Relaxed surfaces of DyPtAu (P-62m)

Miller indices refer to the conventional cell with roughly a = 7.6 Å, c = 3.7 Å. A slab's termination, or an adsorbate's site, needn't be the most stable one. Unless it was free, the lattice is the bulk crystal's, which may come from another functional.

A (11-21) slab (12 Au, 12 Dy and 12 Pt atoms), relaxed in r2SCAN with the first 18 atoms held:
36
Lattice="8.4099 0 0 -1.7852 8.2182 0 0 0 24.5732" pbc="T T F"
Pt 5.818 0.262 10.308
Pt -0.979 5.741 10.308
Dy 5.859 3.227 10.605
Dy 1.91 6.411 10.605
Dy 0.297 0.368 11.033
Au 3.349 1.302 11.029
Au 0.561 3.549 11.029
Au 4.962 6.156 11.503
Pt 3.226 4.002 11.627
Pt 7.431 2.264 12.946
Pt 0.634 7.742 12.946
Dy 5.308 0.194 13.243
Dy -0.937 5.228 13.243
Dy 1.91 2.369 13.671
Au 4.962 3.303 13.667
Au 2.174 5.55 13.667
Au 6.575 8.157 14.141
Pt 4.839 6.004 14.265
Pt 5.93 3.692 7.909
Pt 2.349 6.578 7.909
Dy 4.207 1.191 8.13
Dy 0.27 4.364 8.13
Au 7.418 1.338 8.318
Au -0.267 7.533 8.318
Dy 5.224 6.48 8.499
Au 3.323 4.123 8.794
Pt 1.59 1.973 8.886
Pt 4.091 1.565 15.612
Pt 0.661 4.33 15.612
Dy 7.008 2.159 15.828
Dy 0.622 7.307 15.828
Dy 3.504 4.347 16.132
Au 6.571 5.23 16.241
Au 3.716 7.531 16.241
Au 1.522 1.888 16.628
Pt 6.446 7.996 16.881

A (11-21) slab (24 Au, 24 Dy and 24 Pt atoms), relaxed in r2SCAN with the first 26 atoms held:
72
Lattice="8.4099 0 0 3.5705 16.4364 0 0 0 25.8922" pbc="T T F"
Pt 0.807 2.477 11.627
Pt 7.603 7.956 11.627
Pt 2.592 10.695 11.627
Pt 9.389 16.174 11.627
Dy 3.695 1.807 11.924
Dy 7.645 4.991 11.924
Dy 5.48 10.026 11.924
Dy 9.43 13.209 11.924
Au 2.346 4.669 12.348
Au 5.134 6.917 12.348
Au 4.132 12.887 12.348
Au 6.919 15.135 12.348
Dy 2.082 7.85 12.352
Dy 3.867 16.068 12.352
Au 6.747 2.062 12.822
Au 8.533 10.281 12.822
Pt 5.011 4.216 12.946
Pt 6.797 12.434 12.946
Pt 2.42 0.476 14.265
Pt 9.216 5.955 14.265
Pt 4.205 8.694 14.265
Pt 11.002 14.173 14.265
Dy 0.848 2.99 14.562
Dy 7.093 8.024 14.562
Dy 2.633 11.208 14.562
Dy 8.879 16.243 14.562
Pt 8.023 0.406 7.807
Pt 4.14 1.754 9.232
Pt 7.702 4.641 9.22
Pt 5.873 9.893 9.225
Pt 9.403 12.692 9.231
Dy 2.017 3.855 9.432
Dy 5.975 7.068 9.448
Dy 7.77 15.321 9.439
Au 1.601 0.752 9.548
Dy 3.786 12.126 9.46
Au 9.209 6.958 9.601
Au 3.269 8.916 9.625
Au 10.89 14.997 9.591
Dy 6.992 1.804 9.715
Dy 8.755 9.974 9.815
Au 5.104 4.182 10.103
Au 6.818 12.35 10.12
Pt 3.339 6.264 10.211
Pt 5.133 14.527 10.222
Au 3.945 2.666 14.979
Au 6.756 4.899 14.967
Dy 3.687 5.834 14.964
Au 5.819 10.841 14.98
Au 8.558 13.086 14.991
Dy 5.516 14.047 15
Au 8.355 0.071 15.39
Pt 6.616 2.203 15.589
Pt 8.493 10.36 15.633
Au 1.788 8.196 15.703
Pt 2.42 3.881 16.938
Pt 5.842 6.61 16.94
Pt 4.318 12.106 16.917
Pt 7.681 14.86 16.913
Dy 2.416 0.893 17.133
Dy 8.695 5.927 17.08
Dy 4.301 9.191 17.065
Dy 10.609 14.303 17.126
Dy 5.271 3.838 17.435
Au 7.237 8.87 17.508
Au 10.206 11.319 17.51
Dy 7.133 12.081 17.458
Au 5.503 0.677 17.569
Au 8.329 2.959 17.574
Au 3.191 6.433 17.785
Au 5.124 14.548 17.962
Pt 8.252 0.212 18.176

A (10-10) slab (12 Au, 12 Dy and 12 Pt atoms), relaxed in r2SCAN:
36
Lattice="7.3665 0 0 0 7.5604 0 0 0 28.435" pbc="T T F"
Au 1.677 1.917 7.956
Dy 0.159 4.642 8.119
Au 3.967 5.742 8.69
Au 1.621 6.912 9.274
Pt 6.277 6.721 9.563
Pt 5.602 3.822 9.808
Pt 2.177 3.963 9.849
Dy 3.906 1.434 10.13
Dy 0.175 1.719 10.394
Dy 0.249 5.345 11.663
Dy 3.902 5.417 11.697
Pt 2.113 0.121 11.999
Pt 5.686 0.136 12.073
Au 2.147 2.849 12.401
Au 5.62 2.896 12.424
Pt 0.202 3.881 14.129
Dy 0.199 0.962 14.213
Dy 3.882 0.962 14.222
Au 2.058 5.954 14.197
Au 5.741 5.954 14.238
Pt 3.886 3.881 14.306
Au 5.83 2.849 16.034
Au 1.937 2.896 16.011
Pt 2.002 0.136 16.362
Pt 5.796 0.121 16.436
Dy 0.218 5.417 16.738
Dy 3.932 5.345 16.772
Dy 3.858 1.719 18.041
Dy 0.223 1.434 18.305
Pt 1.919 3.822 18.627
Pt 5.86 3.963 18.586
Pt 2.593 6.721 18.872
Au 5.305 6.912 19.161
Au 0.284 5.742 19.745
Dy 3.842 4.642 20.316
Au 5.36 1.917 20.479

A (30-32) slab (24 Au, 24 Dy and 24 Pt atoms), relaxed in r2SCAN:
72
Lattice="7.5604 0 0 0 17.134 0 0 0 25.6981" pbc="T T F"
Au 1.035 16.946 7.695
Pt 0.091 2.317 7.817
Dy 2.466 14.096 7.924
Dy 2.811 2.321 8.058
Au 1.69 10.881 8.14
Au 0.892 4.972 8.231
Pt 3.647 5.254 8.202
Pt 3.764 16.729 8.189
Dy 2.24 7.683 8.445
Au 4.737 9.486 9.084
Au 5.555 3.48 9.159
Dy 6.02 6.584 9.23
Pt 3.877 12.058 9.16
Pt 0.118 14.883 9.244
Pt 7.506 9.146 9.364
Dy 6.738 12.043 9.351
Dy 6.182 0.417 9.461
Au 4.987 14.599 9.453
Au 1.057 2.21 10.517
Dy 2.3 16.472 10.506
Pt 3.834 1.897 10.68
Au 1.747 13.201 10.699
Dy 2.922 4.736 10.813
Pt 7.484 4.691 10.781
Pt 3.756 7.575 10.825
Dy 2.284 10.166 11.001
Au 1.004 7.245 11.13
Au 4.797 11.893 11.805
Dy 6.121 9.037 11.954
Pt 3.805 14.474 11.982
Dy 6.735 14.502 12.048
Pt 7.528 0.21 12.082
Pt 7.544 11.627 12.13
Au 5.521 5.97 12.234
Dy 6.064 2.784 12.406
Au 4.78 17.038 12.369
Dy 2.284 1.713 13.292
Au 1 4.593 13.329
Au 1.74 15.661 13.464
Pt 3.748 4.287 13.616
Pt 3.764 10.004 13.568
Dy 2.955 7.129 13.65
Pt 0.025 7.157 13.716
Dy 2.341 12.594 13.744
Au 1.017 9.738 13.893
Au 4.785 14.386 14.568
Dy 6.065 11.465 14.697
Pt 7.536 14.056 14.873
Pt 3.704 16.941 14.917
Dy 6.702 16.895 14.885
Pt 0.054 2.6 15.018
Au 5.527 8.43 14.999
Au 4.837 2.287 15.182
Dy 6.08 5.16 15.192
Dy 2.402 4.081 16.238
Au 1.207 7.032 16.245
Dy 2.958 9.588 16.347
Pt 3.726 12.486 16.334
Au 1.775 1.017 16.539
Pt 3.899 6.748 16.455
Pt 0.097 9.574 16.538
Dy 2.24 15.047 16.468
Au 0.957 12.145 16.614
Dy 6.021 13.948 17.253
Pt 7.544 4.902 17.51
Pt 7.427 16.377 17.497
Au 4.672 16.659 17.467
Dy 6.591 2.176 17.64
Au 5.47 10.75 17.558
Dy 6.247 7.535 17.774
Pt 3.872 2.181 17.881
Au 4.815 4.685 18.003

A (10-11) slab (12 Au, 12 Dy and 12 Pt atoms), relaxed in r2SCAN with the first 14 atoms held:
36
Lattice="7.5604 0 0 3.7802 7.5124 0 0 0 27.8192" pbc="T T F"
Au 1.034 1.148 11.758
Pt 3.78 0.807 11.95
Dy 2.929 3.612 12.485
Pt 7.56 3.612 12.485
Pt 3.78 6.417 13.02
Au 8.594 6.075 13.212
Dy 6.096 1.401 13.729
Au 5.493 4.515 14.09
Dy 2.316 0.116 14.452
Au 8.594 2.954 14.968
Pt 3.78 2.612 15.16
Dy 2.929 5.418 15.695
Pt 7.56 5.418 15.695
Pt 7.56 0.71 16.23
Au 5.302 0.992 7.891
Dy 6.13 3.971 8.302
Au 4.756 6.825 8.652
Pt 7.517 6.451 8.855
Pt 7.596 1.778 9.145
Dy 2.885 1.739 9.367
Pt 3.815 4.536 9.822
Au 8.659 4.215 9.994
Dy 9.856 7.059 10.455
Au 5.535 2.653 10.913
Dy 6.1 5.838 11.259
Au 4.792 0.353 16.406
Dy 6.072 3.196 16.875
Au 5.557 6.428 17.354
Dy 2.363 1.963 17.714
Au 8.735 4.811 18.17
Pt 3.885 4.514 18.418
Dy 10.383 7.29 18.748
Pt 7.526 2.504 19.148
Pt 7.557 7.26 19.079
Au 4.778 2.183 19.562
Dy 6.287 4.945 19.851

A (20-21) slab (15 Au, 15 Dy and 15 Pt atoms), relaxed in r2SCAN with the first 15 atoms held:
45
Lattice="7.5604 0 0 3.7802 9.8557 0 0 0 26.9022" pbc="T T F"
Dy 2.929 5.506 11.34
Pt 7.56 5.506 11.34
Au 8.594 2.94 11.455
Pt 3.78 2.68 11.748
Dy 2.316 0.088 11.891
Au 5.493 6.882 12.564
Dy 6.096 3.821 13.236
Pt 7.56 1.23 13.379
Au 4.814 0.969 13.672
Pt 7.56 8.259 13.787
Dy 10.489 8.259 13.787
Au 8.594 5.693 13.902
Pt 3.78 5.433 14.195
Dy 2.316 2.841 14.338
Au 5.493 9.635 15.011
Au 5.703 1.238 7.955
Dy 9.848 8.123 8.559
Pt 3.72 5.661 8.699
Pt 7.737 2.784 8.816
Au 8.541 5.405 8.778
Au 0.955 0.179 8.977
Dy 2.951 2.682 8.956
Pt 7.519 9.741 9.337
Dy 6.069 7.157 9.533
Au 5.548 4.052 10.043
Dy 6.126 1.086 10.81
Pt 3.787 8.325 10.936
Au 8.604 8.073 11.251
Dy 6.129 6.578 15.69
Pt 7.61 4.018 15.901
Au 4.85 3.728 16.095
Pt 3.733 1.213 16.236
Dy 6.715 1.186 16.222
Au 8.614 8.518 16.31
Pt 3.803 8.211 16.637
Dy 2.389 5.584 16.822
Au 1.794 2.654 17.621
Dy 6.071 9.402 18.056
Pt 7.58 6.737 18.194
Dy 6.641 3.983 18.588
Au 4.798 6.562 18.627
Au 4.736 1.346 18.793
Pt 3.905 4.037 18.776
Pt 7.484 1.019 18.868
Dy 9.862 8.462 18.971
